Relaxed point defects in Au3Sc2YO6 (P63/mcm)

Each is one defect in a periodic cell, named by the atoms that it adds and removes. Nearby atoms may have rearranged, and its site needn't be the most stable one. Unless it was free, the lattice is the bulk crystal's, which may come from another functional.

O in place of one Y atom (Au18O37Sc12Y5, charge -5), relaxed in r2SCAN:
72
Lattice="8.6804 5.0116 0 0 10.0233 0 0 0 12.1306" pbc="T T T"
Y 5.737 9.935 0.037
Sc 8.661 11.699 0.006
Sc 5.805 13.351 0.003
Sc 2.598 1.584 0.37
Sc 0.075 3.048 0.366
O 4.831 4.98 0.904
O 1.901 6.67 0.904
O 4.701 8.145 0.902
O 7.795 9.969 1.023
O 4.735 11.733 1.022
O 2.135 3.696 1.053
O 7.528 13.037 1.086
O 7.167 7.022 1.196
O 2.481 9.709 1.192
O 0.96 1.665 1.517
Au 4.799 4.982 2.931
Au 1.923 6.643 2.931
Au 4.775 8.273 2.924
Au 7.718 10.002 3.032
Au 4.798 11.686 3.032
Au 2.047 3.547 3.06
Au 7.515 6.734 3.125
Au 2.067 9.869 3.122
Au 7.653 13.254 3.054
O 4.803 4.984 5.006
O 1.92 6.649 5.005
O 4.847 8.392 4.997
O 1.936 3.347 5.098
O 7.801 6.611 5.14
O 7.697 10.007 5.083
O 1.828 10.06 5.137
O 4.822 11.666 5.082
O 7.743 13.405 5.097
Sc 5.808 6.675 5.783
Sc 2.878 8.367 5.781
Sc 2.878 1.669 5.94
Sc 0.011 3.326 5.939
Sc 0.002 6.682 5.887
Sc 5.79 13.363 5.884
Y 2.901 5.022 6.324
Y 5.778 10.003 6.36
Y 8.679 15.025 6.487
O 3.971 6.876 6.907
O 3.961 3.182 7.014
O 0.778 5.018 7.017
O 6.513 5.013 6.985
O 1.089 8.146 6.984
O 6.834 8.16 7.002
O 3.653 9.996 7.001
O 6.847 11.855 7.014
O 1.074 1.853 7.071
Au 3.947 6.822 8.938
Au 6.567 4.952 9.026
Au 1.011 8.158 9.024
Au 1.099 1.898 9.122
Au 3.935 3.174 9.07
Au 0.776 4.987 9.074
Au 6.796 8.231 9.057
Au 3.726 10 9.057
Au 6.791 11.758 9.063
O 3.928 6.793 10.943
O 6.475 4.91 11
O 1.021 8.048 10.996
O 1.15 1.989 11.085
O 3.953 3.127 11.072
O 0.731 4.977 11.077
O 6.773 8.236 11.06
O 3.747 9.982 11.059
O 6.753 11.693 11.078
Y 2.865 4.962 11.685
Sc 5.807 6.594 12.005
Sc 2.811 8.324 12.002

O in place of one Y atom (Au18O37Sc12Y5, charge -4, atomic moments summing to 0.9 μB), relaxed in r2SCAN:
72
Lattice="8.6804 5.0116 0 0 10.0233 0 0 0 12.1306" pbc="T T T"
Sc 8.677 11.725 0.009
Sc 5.821 13.374 0.007
Sc 2.697 1.626 0.29
Sc 0.067 3.143 0.291
O 4.825 5.004 0.907
O 1.928 6.679 0.907
O 4.74 8.205 0.913
O 2.123 3.692 0.984
O 7.794 9.988 1.012
O 4.758 11.74 1.014
O 7.545 13.062 1.079
O 7.305 6.95 1.158
O 2.366 9.794 1.153
O 1.087 1.849 1.72
Au 4.774 4.982 2.932
Au 1.934 6.627 2.932
Au 4.788 8.293 2.936
Au 2.035 3.533 2.994
Au 7.714 9.992 3.026
Au 4.798 11.673 3.028
Au 7.493 6.714 3.124
Au 2.063 9.84 3.119
Au 7.652 13.254 3.052
O 4.788 4.966 5.001
O 1.91 6.628 5.001
O 4.83 8.362 5.006
O 1.915 3.312 5.05
O 7.764 6.604 5.138
O 1.838 10.025 5.135
O 7.691 9.981 5.074
O 4.799 11.65 5.076
O 7.728 13.382 5.092
Sc 5.787 6.653 5.815
Sc 2.869 8.338 5.812
Sc 8.676 8.315 5.949
Sc 8.668 11.672 5.886
Sc 5.775 13.342 5.886
Sc 2.864 11.669 5.951
Y 2.883 4.992 6.307
Y 5.766 9.986 6.348
Y 8.664 15.006 6.466
O 3.949 6.839 6.924
O 3.939 3.162 7.019
O 0.769 4.99 7.017
O 6.503 4.987 6.984
O 1.069 8.125 6.984
O 6.818 8.148 7.016
O 3.648 9.976 7.016
O 6.834 11.835 7.009
O 1.061 1.833 7.091
Au 6.543 4.951 9.023
Au 3.95 6.834 8.955
Au 1.014 8.146 9.022
Au 3.911 3.155 9.076
Au 0.768 4.966 9.073
Au 6.808 8.228 9.069
Au 3.713 10.01 9.069
Au 6.793 11.769 9.055
Au 1.069 1.853 9.155
O 6.435 4.935 10.996
O 3.963 6.852 10.962
O 1.063 8.033 10.994
O 1.118 1.929 11.142
O 3.933 3.125 11.085
O 0.743 4.966 11.082
O 6.831 8.246 11.079
O 3.733 10.035 11.079
O 6.779 11.735 11.071
Y 2.898 5.017 11.651
Sc 5.835 6.615 12.032
Sc 2.818 8.356 12.028
Y 5.761 9.97 12.106

O in place of one Sc atom (Au18O37Sc11Y6, charge -3), loosely relaxed in r2SCAN:
72
Lattice="8.6804 5.0116 0 0 10.0233 0 0 0 12.1306" pbc="T T T"
Y 5.995 9.926 0.045
Sc 2.986 11.662 0.014
Sc 5.801 3.357 0.065
O 7.689 7.229 0.423
O 4.785 4.969 0.972
O 1.911 6.804 1.018
O 4.778 8.233 1.026
O 2.024 10.009 1.029
O 4.905 11.722 1
O 7.706 13.411 0.979
O 2.186 3.128 1.112
O 7.832 10.374 1.112
O 7.231 6.135 1.347
Au 4.771 4.976 3.003
Au 1.951 6.741 3.036
Au 4.808 8.314 3.036
Au 1.961 10.017 3.048
Au 4.879 11.696 3.021
Au 7.742 13.39 3.012
Au 2.036 3.265 3.071
Au 7.787 10.173 3.071
Au 7.567 6.503 3.247
O 1.971 3.38 5.096
O 4.826 5.022 5.058
O 1.968 6.693 5.077
O 4.832 8.375 5.074
O 1.927 10.023 5.095
O 7.727 10.045 5.094
O 4.846 11.694 5.064
O 7.761 13.407 5.072
O 7.783 6.661 5.201
Sc 2.907 1.683 5.929
Sc 0.041 3.375 5.933
Sc 0.024 6.697 5.915
Sc 5.803 6.698 5.938
Sc 5.813 13.378 5.902
Sc 2.915 8.368 5.952
Y 2.921 5.022 6.371
Y 0.032 10.029 6.449
Y 5.804 10.047 6.356
O 1.095 1.877 7.012
O 3.991 3.178 7.033
O 0.794 5.026 7.01
O 6.554 5.009 7.036
O 3.985 6.863 7.043
O 6.885 8.215 6.953
O 6.872 11.891 7.03
O 1.092 8.17 7.056
O 3.681 10.042 7.062
Au 6.605 8.28 8.936
Au 1.173 1.732 9.022
Au 0.875 5.13 9.035
Au 3.956 3.235 9.076
Au 6.611 4.988 9.064
Au 3.867 6.755 9.081
Au 1.053 8.3 9.092
Au 3.811 10.004 9.122
Au 6.823 11.837 9.075
O 6.232 8.279 10.842
O 1.373 1.549 10.963
O 0.9 5.331 10.995
O 3.955 3.259 11.094
O 6.631 4.978 11.075
O 3.792 6.701 11.105
O 1.041 8.409 11.109
O 6.8 11.815 11.095
O 3.881 9.982 11.157
Y 0.032 0.217 12.013
Sc 5.724 6.676 12.02
Y 2.706 4.904 12.119
Sc 0.016 6.773 12.112
Sc 2.919 8.367 12.098

O in place of one Sc atom (Au18O37Sc11Y6, charge -5), loosely relaxed in r2SCAN:
72
Lattice="8.6804 5.0116 0 0 10.0233 0 0 0 12.1306" pbc="T T T"
O 0.118 3.294 0.032
Sc 5.385 6.465 0.018
Y 6.486 9.614 0.015
Sc 5.769 3.36 0.092
Y 1.932 4.483 0.053
O 1.861 6.799 0.984
O 4.731 8.278 1.01
O 2.02 10.037 0.981
O 5.151 11.54 1.021
O 7.61 13.614 1.045
O 4.622 4.816 1.059
O 7.994 10.642 1.197
O 2.501 2.772 1.282
O 6.981 6.591 1.269
Au 1.883 6.828 2.994
Au 4.709 8.238 3.022
Au 2.069 10.005 2.992
Au 4.93 11.689 3.023
Au 7.635 13.408 3.037
Au 4.808 4.927 3.053
Au 7.925 10.255 3.119
Au 2.06 3.042 3.159
Au 7.396 6.731 3.165
O 5.046 5.017 5.099
O 1.834 6.868 5.054
O 4.713 8.166 5.082
O 2.139 10.02 5.06
O 7.905 10.003 5.137
O 4.707 11.875 5.072
O 7.607 13.174 5.082
O 1.796 3.184 5.155
O 7.622 6.866 5.17
Y 2.906 5.019 5.698
Y 5.768 10.028 5.714
Y 8.677 15.024 5.698
Sc 2.888 1.674 6.2
Sc 5.785 6.677 6.242
Sc 2.891 8.355 6.185
Sc 8.672 8.36 6.246
Sc 8.678 11.696 6.191
Sc 5.786 13.361 6.21
O 0.925 1.621 6.985
O 1.027 5.023 6.978
O 3.826 6.657 7.035
O 0.953 8.381 7.017
O 6.712 8.406 7.02
O 3.873 10.024 7.043
O 6.735 11.679 7.048
O 3.858 3.359 7.05
O 6.773 4.99 7.065
Au 1.291 1.627 8.97
Au 0.846 5.3 8.972
Au 6.598 8.103 9.027
Au 3.903 3.33 9.122
Au 6.696 4.976 9.129
Au 3.726 6.64 9.094
Au 0.995 8.496 9.076
Au 4.025 9.946 9.109
Au 6.728 11.75 9.112
O 1.753 1.5 10.854
O 0.66 5.685 10.873
O 6.404 7.781 10.953
O 3.901 3.271 11.139
O 6.621 5.006 11.141
O 3.592 6.641 11.095
O 1.032 8.623 11.078
O 4.164 9.819 11.122
O 6.761 11.798 11.125
Sc 2.868 8.365 12.012
Y 8.656 6.156 12.08
Sc 3.301 11.467 12.128
Sc 8.657 12.152 12.105

O in place of one Sc atom (Au18O37Sc11Y6, charge -4, atomic moments summing to 0.9 μB), loosely relaxed in r2SCAN:
72
Lattice="8.6804 5.0116 0 0 10.0233 0 0 0 12.1306" pbc="T T T"
Y 2.587 4.816 0.015
Y 6 9.889 0.004
Sc 8.655 11.827 0.005
Y 0.005 0.322 0.055
O 1.304 2.881 0.134
Sc 5.758 3.353 0.068
O 4.813 4.997 0.98
O 1.873 6.784 1.04
O 4.712 8.253 1.012
O 2.047 10.001 1.049
O 4.959 11.647 0.99
O 7.664 13.48 1.006
O 7.307 6.634 1.117
O 7.789 10.373 1.136
O 2.897 3.204 1.477
Au 4.882 5.033 3.007
Au 1.851 6.809 3.05
Au 4.684 8.229 3.027
Au 4.853 11.721 3.013
Au 7.623 13.34 3.018
Au 7.512 6.762 3.07
Au 2.054 10.031 3.056
Au 7.812 10.161 3.091
Au 2.158 3.245 3.261
O 4.971 5.045 5.068
O 1.787 6.888 5.092
O 7.557 6.893 5.096
O 4.649 8.193 5.074
O 2.101 10.043 5.093
O 7.864 10.043 5.118
O 4.659 11.886 5.064
O 7.565 13.194 5.056
O 1.731 3.214 5.208
Y 8.625 5.034 5.678
Y 5.724 10.047 5.71
Y 2.843 5.045 5.772
Sc 2.83 1.692 6.229
Sc 5.739 3.36 6.151
Sc 5.737 6.702 6.185
Sc 2.842 8.379 6.22
Sc 8.603 8.391 6.225
Sc 8.626 11.721 6.201
O 0.85 1.655 6.943
O 3.828 3.376 7.04
O 6.725 5.021 7.017
O 0.928 5.053 7.024
O 0.897 8.402 7.041
O 6.657 8.406 6.999
O 6.682 11.712 7.033
O 3.802 6.691 7.056
O 3.841 10.043 7.053
Au 1.114 1.45 8.914
Au 0.882 5.197 9.043
Au 6.612 8.259 9.023
Au 3.886 3.325 9.082
Au 6.707 5.002 9.069
Au 3.76 6.666 9.107
Au 0.93 8.378 9.111
Au 3.912 9.984 9.115
Au 6.719 11.76 9.084
O 1.43 1.067 10.78
O 0.828 5.431 10.989
O 6.495 8.108 10.981
O 3.962 3.266 11.09
O 6.658 4.994 11.087
O 3.722 6.659 11.124
O 0.965 8.393 11.149
O 3.926 9.945 11.139
O 6.771 11.822 11.101
Sc 2.863 8.364 12.035
Sc 5.655 6.622 12.078
Sc 2.921 11.694 12.12

O in place of one Au atom (Au17O37Sc12Y6, charge -1), loosely relaxed in r2SCAN:
72
Lattice="8.6804 5.0116 0 0 10.0233 0 0 0 12.1306" pbc="T T T"
Y 2.907 5.004 0.295
Y 0.06 10.019 0.306
Y 5.773 10.021 0.303
O 1.849 3.164 1.001
O 5.022 5.01 1.008
O 1.858 6.838 0.999
O 7.624 6.855 1
O 4.735 8.165 0.992
O 2.274 10.019 0.953
O 7.898 10.019 1.006
O 4.738 11.879 0.986
O 7.608 13.177 0.996
O 1.309 9.872 2.095
Au 1.846 3.187 3.034
Au 4.98 5.016 3.042
Au 1.868 6.818 3.034
Au 7.61 6.852 3.038
Au 4.714 8.223 3.022
Au 7.883 10.034 3.037
Au 4.725 11.831 3.021
Au 7.593 13.175 3.037
O 1.831 3.2 5.062
O 4.997 5.016 5.076
O 1.836 6.827 5.063
O 7.623 6.842 5.069
O 4.736 8.199 5.052
O 7.898 10.028 5.066
O 4.739 11.857 5.054
O 7.622 13.207 5.07
O 2.1 10.027 5.167
Y 0.032 10.026 5.79
Y 5.786 10.028 5.799
Y 2.894 5.015 5.85
Sc 2.867 8.415 6.111
Sc 2.868 11.64 6.109
Sc 0 3.343 6.165
Sc 5.785 3.342 6.178
Sc 5.783 6.689 6.176
Sc 8.679 11.7 6.163
O 0.952 1.711 7.07
O 3.87 3.324 7.061
O 0.94 5.016 7.076
O 6.744 5.017 7.068
O 3.869 6.707 7.062
O 0.954 8.317 7.073
O 6.756 8.352 7.063
O 3.909 10.029 7.081
O 6.755 11.7 7.065
Au 0.953 1.686 9.101
Au 3.873 3.364 9.09
Au 0.971 5.015 9.114
Au 6.774 5.019 9.105
Au 3.871 6.662 9.091
Au 0.957 8.337 9.105
Au 6.746 8.381 9.101
Au 3.895 10.029 9.111
Au 6.741 11.664 9.101
O 0.978 1.7 11.135
O 3.877 3.363 11.127
O 6.755 5.01 11.142
O 3.882 6.647 11.129
O 0.978 8.314 11.141
O 6.753 8.36 11.139
O 6.754 11.673 11.136
O 0.969 5.008 11.153
O 3.86 10.021 11.151
Sc 2.914 1.711 11.986
Sc 5.816 6.672 12.03
Sc 2.915 8.305 11.981
Sc 8.677 8.349 12.029
Sc 8.679 11.691 12.046
Sc 5.817 13.368 12.017

O in place of one Au atom (Au17O37Sc12Y6, charge -3), loosely relaxed in r2SCAN:
72
Lattice="8.6804 5.0116 0 0 10.0233 0 0 0 12.1306" pbc="T T T"
Y 2.932 5.012 0.256
Y 5.815 10.024 0.348
Y 0.111 10.019 0.9
O 2.264 10.022 0.922
O 1.858 3.182 1
O 5.047 5.014 0.999
O 1.862 6.837 1
O 7.603 6.935 0.977
O 4.748 8.177 0.995
O 7.953 10.023 0.979
O 4.746 11.872 0.993
O 7.6 13.103 0.975
Au 1.868 3.192 3.032
Au 5.011 5.019 3.032
Au 1.891 6.82 3.032
Au 7.482 7.125 3.032
Au 4.693 8.231 3.032
O 0.21 10 3.042
Au 7.961 10.026 3.032
Au 4.697 11.828 3.033
Au 7.47 12.889 3.032
O 1.861 3.183 5.064
O 5.048 5.014 5.065
O 1.865 6.835 5.064
O 7.605 6.938 5.087
O 4.75 8.177 5.069
O 2.265 10.022 5.144
O 7.958 10.022 5.085
O 4.75 11.871 5.073
O 7.602 13.099 5.089
Y 0.109 10.019 5.191
Y 5.821 10.023 5.716
Y 2.934 5.011 5.812
Sc 0.031 3.317 6.214
Sc 0.029 6.703 6.215
Sc 5.844 6.674 6.218
Sc 2.898 8.418 6.171
Sc 2.896 11.632 6.168
Sc 5.844 13.372 6.218
O 6.783 5.011 7.044
O 0.991 8.328 7.048
O 0.991 1.692 7.051
O 3.898 3.347 7.068
O 1.008 5.011 7.072
O 3.898 6.675 7.068
O 6.765 8.389 7.073
O 3.983 10.027 7.079
O 6.761 11.653 7.074
Au 0.957 1.638 9.097
Au 3.891 3.368 9.098
Au 1.025 5.012 9.099
Au 6.828 5.014 9.094
Au 3.891 6.653 9.098
Au 0.966 8.371 9.095
Au 6.758 8.404 9.098
Au 3.981 10.03 9.097
Au 6.749 11.64 9.098
O 0.99 1.696 11.142
O 3.893 3.347 11.127
O 1.007 5.011 11.126
O 6.767 5.01 11.142
O 3.894 6.674 11.128
O 0.993 8.321 11.141
O 6.762 8.389 11.123
O 3.98 10.026 11.113
O 6.758 11.652 11.121
Sc 0.028 3.317 11.981
Sc 0.026 6.704 11.98
Sc 5.841 6.674 11.976
Sc 2.895 8.417 12.021
Sc 2.894 11.632 12.024
Sc 5.84 13.371 11.976

O in place of one Au atom (Au17O37Sc12Y6, charge -2, atomic moments summing to 0.9 μB), loosely relaxed in r2SCAN:
72
Lattice="8.6804 5.0116 0 0 10.0233 0 0 0 12.1306" pbc="T T T"
Y 2.945 5.01 0.245
Y 5.821 10.024 0.319
Y 0.065 10.021 0.711
O 1.866 3.19 1.001
O 5.059 5.015 0.996
O 1.869 6.829 1.002
O 7.622 6.948 0.989
O 4.764 8.178 1.002
O 2.209 10.021 0.956
O 7.952 10.021 0.984
O 4.765 11.871 1
O 7.618 13.095 0.986
Au 1.885 3.2 3.033
Au 5.005 5.022 3.032
O 8.519 5.012 3.032
Au 1.898 6.802 3.033
Au 7.571 7.135 3.032
Au 4.735 8.217 3.032
Au 7.93 10.019 3.032
Au 4.74 11.838 3.033
Au 7.555 12.894 3.032
O 1.867 3.189 5.065
O 5.058 5.013 5.068
O 1.87 6.828 5.063
O 7.622 6.948 5.076
O 4.764 8.177 5.063
O 2.21 10.02 5.109
O 7.953 10.021 5.081
O 4.766 11.868 5.065
O 7.62 13.094 5.079
Y 0.065 10.02 5.357
Y 5.822 10.022 5.747
Y 2.945 5.01 5.821
Sc 2.889 8.421 6.145
Sc 2.888 11.625 6.14
Sc 0.04 3.324 6.221
Sc 0.038 6.695 6.218
Sc 5.838 6.681 6.219
Sc 5.84 13.363 6.221
O 0.975 1.662 7.042
O 6.829 5.014 7.029
O 0.979 8.351 7.043
O 3.902 3.332 7.065
O 1.012 5.011 7.072
O 3.902 6.688 7.066
O 6.774 8.379 7.074
O 3.955 10.025 7.071
O 6.771 11.661 7.075
Au 0.956 1.624 9.097
Au 3.901 3.354 9.098
Au 1.033 5.015 9.098
Au 6.869 5.018 9.097
Au 3.898 6.665 9.098
Au 0.959 8.387 9.098
Au 6.766 8.395 9.098
Au 3.955 10.03 9.097
Au 6.754 11.642 9.098
O 3.902 3.332 11.13
O 1.013 5.012 11.124
O 3.901 6.688 11.13
O 6.774 8.381 11.122
O 3.953 10.025 11.123
O 6.771 11.661 11.12
O 0.977 1.665 11.153
O 6.828 5.013 11.164
O 0.98 8.35 11.153
Sc 0.04 3.325 11.974
Sc 0.037 6.696 11.977
Sc 5.838 6.682 11.975
Sc 5.839 13.364 11.974
Sc 2.889 8.422 12.05
Sc 2.888 11.627 12.054

Y in place of one O atom (Au18O35Sc12Y7, charge +1), loosely relaxed in r2SCAN:
72
Lattice="8.6804 5.0116 0 0 10.0233 0 0 0 12.1306" pbc="T T T"
Y 0.037 10.018 0.183
Y 2.868 5.01 0.295
O 2.342 10.01 0.343
O 1.873 3.08 0.894
O 1.88 6.944 0.897
O 4.664 8.427 0.937
O 7.706 10.018 0.911
O 4.627 11.604 0.929
O 7.595 6.846 0.995
O 7.576 13.194 0.997
O 4.979 5.013 1.05
Y 3.414 9.995 2.179
Au 1.923 3.098 2.948
Au 1.942 6.924 2.943
Au 7.624 6.928 3.034
Au 5.025 7.998 3.018
Au 0.845 10.004 2.963
Au 7.813 10.024 2.959
Au 4.952 12.09 3.014
Au 7.586 13.098 3.036
Au 5.003 5.025 3.073
O 1.959 3.204 4.981
O 1.964 6.825 4.971
O 4.89 8.187 5.045
O 7.947 10.026 4.99
O 4.881 11.87 5.047
O 5.091 5.017 5.088
O 7.701 6.828 5.063
O 2.252 10.024 5.071
O 7.693 13.222 5.064
Y 2.983 5.015 5.867
Y 0.132 10.025 5.886
Sc 0.11 3.356 6.048
Sc 0.107 6.675 6.044
Y 5.872 10.031 5.968
Sc 3.009 8.423 6.126
Sc 3.006 11.633 6.128
Sc 5.892 6.68 6.192
Sc 5.891 13.376 6.193
O 1.08 1.735 7.002
O 1.01 5.018 7.035
O 1.081 8.29 7.002
O 6.9 8.332 7.041
O 6.899 11.725 7.048
O 3.963 3.318 7.058
O 6.843 5.017 7.094
O 3.963 6.716 7.055
O 3.948 10.026 7.083
Au 0.945 1.709 9.009
Au 0.931 8.299 9.01
Au 6.82 8.306 9.048
Au 3.935 3.401 9.076
Au 0.984 5.012 9.094
Au 6.792 5.02 9.128
Au 3.933 6.627 9.073
Au 6.826 11.746 9.057
Au 3.912 10.017 9.546
O 0.823 1.75 11.027
O 0.812 8.254 11.027
O 3.914 3.447 11.114
O 3.918 6.573 11.112
O 6.789 8.21 11.07
O 6.791 11.83 11.076
O 0.932 5.013 11.161
O 6.713 5.011 11.172
Sc 2.785 8.24 11.53
Sc 2.794 1.774 11.554
Y 5.794 10.019 11.812
Sc 5.787 3.363 12.071
Sc 5.789 6.662 12.083
Sc 8.647 8.359 12.086
Sc 8.64 11.679 12.114

Y in place of one O atom (Au18O35Sc12Y7, charge +3), loosely relaxed in r2SCAN:
72
Lattice="8.6804 5.0116 0 0 10.0233 0 0 0 12.1306" pbc="T T T"
Sc 5.787 6.688 0
Sc 2.914 1.807 0.096
Sc 2.909 8.255 0.093
Sc 8.663 8.376 0.064
Sc 8.66 11.703 0.087
O 4.843 5.02 0.909
O 7.711 6.641 0.874
O 7.697 13.437 0.867
O 1.903 3.392 1.02
O 1.907 6.668 1.028
O 4.847 8.294 0.992
O 7.697 10.032 0.997
O 4.868 11.814 0.96
Au 1.435 10.068 2.008
Au 4.821 5.001 2.927
Au 7.765 6.647 2.911
Au 7.747 13.399 2.901
Au 1.93 3.246 3.045
Au 5.206 7.883 3
Au 7.672 10.013 3.027
Au 5.122 12.117 2.978
Au 1.948 6.781 3.054
Y 3.587 9.965 3.717
O 4.902 4.999 4.946
O 7.7 6.729 4.94
O 7.699 13.29 4.932
O 4.717 8.45 5.04
O 4.711 11.554 5.015
O 1.928 3.145 5.073
O 1.938 6.854 5.081
O 7.702 10.006 5.06
O 2.142 10 5.23
Sc 0 3.331 5.95
Sc 5.798 6.666 5.934
Sc 8.679 11.679 5.938
Sc 5.802 13.355 5.924
Y 2.891 4.998 5.985
Y 0.01 10.009 6.018
Sc 2.851 1.684 6.374
Sc 2.851 8.309 6.405
Y 5.856 10.01 6.452
O 6.63 4.995 6.919
O 3.982 3.287 7.02
O 0.855 5 6.983
O 3.981 6.701 7.041
O 6.847 8.136 7.027
O 6.847 11.886 7.021
O 0.935 1.768 7.094
O 0.924 8.227 7.099
O 3.779 10.011 7.282
Au 6.581 5.007 8.945
Au 0.83 5.005 9.041
Au 1.027 1.827 9.119
Au 3.911 3.272 9.052
Au 3.931 6.769 9.073
Au 0.999 8.2 9.127
Au 6.827 8.205 9.061
Au 6.84 11.843 9.057
Au 3.669 10.019 9.311
O 6.503 5.039 10.967
O 1.1 1.848 11.15
O 3.897 3.207 11.082
O 0.756 5.027 11.089
O 3.906 6.856 11.101
O 6.831 8.236 11.09
O 6.85 11.836 11.082
O 1.09 8.203 11.156
O 3.551 10.039 11.353
Y 8.597 5.03 11.559
Y 2.853 5.029 11.861
Y 5.772 10.043 11.884
Sc 5.791 3.376 12.077

Y in place of one O atom (Au18O35Sc12Y7, charge +5), loosely relaxed in r2SCAN:
72
Lattice="8.6804 5.0116 0 0 10.0233 0 0 0 12.1306" pbc="T T T"
Sc 8.595 8.383 0.01
Sc 8.59 11.673 0.025
Sc 5.74 3.356 0.08
Sc 5.74 6.684 0.079
Y 2.841 5.021 0.39
O 1.888 3.019 0.931
O 1.887 7.03 0.922
O 7.592 10.024 0.914
O 7.627 6.766 1.01
O 4.663 8.421 0.988
O 4.633 11.641 0.977
O 7.631 13.295 1.013
O 4.952 5.022 1.125
Y 3.487 10.017 1.991
Au 1.973 3.06 2.968
Au 7.655 6.805 3.023
Au 1.951 6.95 2.96
Au 7.703 10.01 2.961
Au 7.685 13.238 3.026
Au 4.978 5.017 3.13
Au 5.033 8.058 3.072
Au 5.003 12.031 3.071
Au 0.977 10.075 3.259
O 1.995 3.235 4.974
O 7.755 6.708 5.041
O 1.994 6.762 4.967
O 2.187 10.014 5.01
O 7.836 10.012 4.982
O 7.759 13.323 5.043
O 5.005 5.004 5.121
O 4.924 8.258 5.076
O 4.921 11.775 5.079
Sc 0.085 3.351 5.975
Sc 0.084 6.658 5.965
Sc 2.992 8.332 6.032
Sc 2.996 11.697 6.047
Y 2.953 5.004 6.108
Sc 5.883 6.664 6.117
Sc 5.887 13.368 6.116
Y 5.886 10.018 6.241
Y 0.096 10.016 6.284
O 1.131 1.816 7.023
O 1.13 8.192 7.015
O 3.985 3.239 7.081
O 0.902 5.005 7.058
O 6.73 5.006 7.131
O 3.982 6.778 7.076
O 6.944 8.232 7.066
O 6.946 11.803 7.068
O 3.8 10.011 7.159
Au 0.975 1.792 9.026
Au 0.95 8.225 9.014
Au 3.951 3.414 9.092
Au 0.929 5.003 9.134
Au 6.673 5.012 9.145
Au 3.945 6.623 9.087
Au 6.837 8.231 9.078
Au 6.842 11.821 9.081
Au 3.58 10.006 9.195
O 0.84 1.772 11.05
O 0.816 8.253 11.037
O 3.934 3.546 11.131
O 3.935 6.495 11.127
O 6.757 8.177 11.105
O 6.755 11.88 11.11
O 0.923 5.017 11.236
O 6.559 5.016 11.177
O 3.377 10.02 11.36
Sc 2.796 1.982 11.495
Sc 2.774 8.047 11.47
Y 5.746 10.027 11.665
Y 8.523 5.017 11.98

Y in place of one O atom (Au18O35Sc12Y7, charge -1), loosely relaxed in r2SCAN:
72
Lattice="8.6804 5.0116 0 0 10.0233 0 0 0 12.1306" pbc="T T T"
Sc 8.664 8.313 0.018
Y 0.069 9.987 0.226
Sc 5.72 13.235 0.224
Y 2.872 4.985 0.303
O 2.326 10.049 0.323
O 4.563 11.424 0.331
O 1.904 3.037 0.851
O 1.892 6.903 0.925
O 4.701 8.51 0.881
O 7.658 9.985 0.865
O 7.594 6.803 1.009
O 7.675 13.174 1.027
O 4.958 5.107 1.066
Y 3.665 10.341 1.994
Au 1.978 3.033 2.942
Au 7.743 10.014 2.921
Au 7.628 6.848 3.043
Au 1.944 6.898 2.962
Au 4.987 8.114 2.974
Au 1.061 10.011 2.998
Au 5.066 12.514 2.973
Au 4.942 5.209 3.089
Au 7.724 13.146 3.073
O 1.954 3.213 5.005
O 1.941 6.824 4.993
O 4.869 8.21 5.024
O 7.902 10.039 4.968
O 5.051 5.048 5.109
O 7.686 6.789 5.074
O 7.689 13.256 5.11
O 2.171 10.048 5.197
O 4.819 11.813 5.272
Y 2.951 5.02 5.889
Sc 0.09 3.359 5.979
Sc 0.079 6.679 6.031
Y 0.096 10.027 5.988
Y 5.837 10.042 6.003
Sc 2.981 8.422 6.1
Sc 5.861 6.679 6.179
Sc 3.006 11.639 6.2
Sc 5.834 13.343 6.177
O 1.025 1.787 7.032
O 0.961 5.015 7.032
O 1.069 8.257 7.036
O 6.894 8.318 7.019
O 3.919 3.395 7.113
O 6.774 5.023 7.142
O 3.944 6.736 7.059
O 3.911 9.964 7.122
O 6.916 11.74 7.073
Au 0.884 1.708 9.024
Au 6.86 8.228 9.015
Au 0.964 8.278 9.047
Au 3.94 3.485 9.119
Au 0.965 4.992 9.096
Au 3.922 6.644 9.079
Au 6.873 11.807 9.076
Au 6.759 4.971 9.187
Au 3.784 9.763 9.456
O 0.773 1.714 11.024
O 6.876 8.091 11.02
O 3.929 3.513 11.132
O 3.916 6.572 11.115
O 0.865 8.222 11.059
O 6.858 11.869 11.084
O 6.711 4.914 11.229
O 0.929 4.978 11.162
Sc 2.82 1.76 11.384
Y 5.851 9.971 11.516
Sc 2.829 8.246 11.661
Sc 5.82 6.583 12.018
Sc 8.654 11.656 12.125
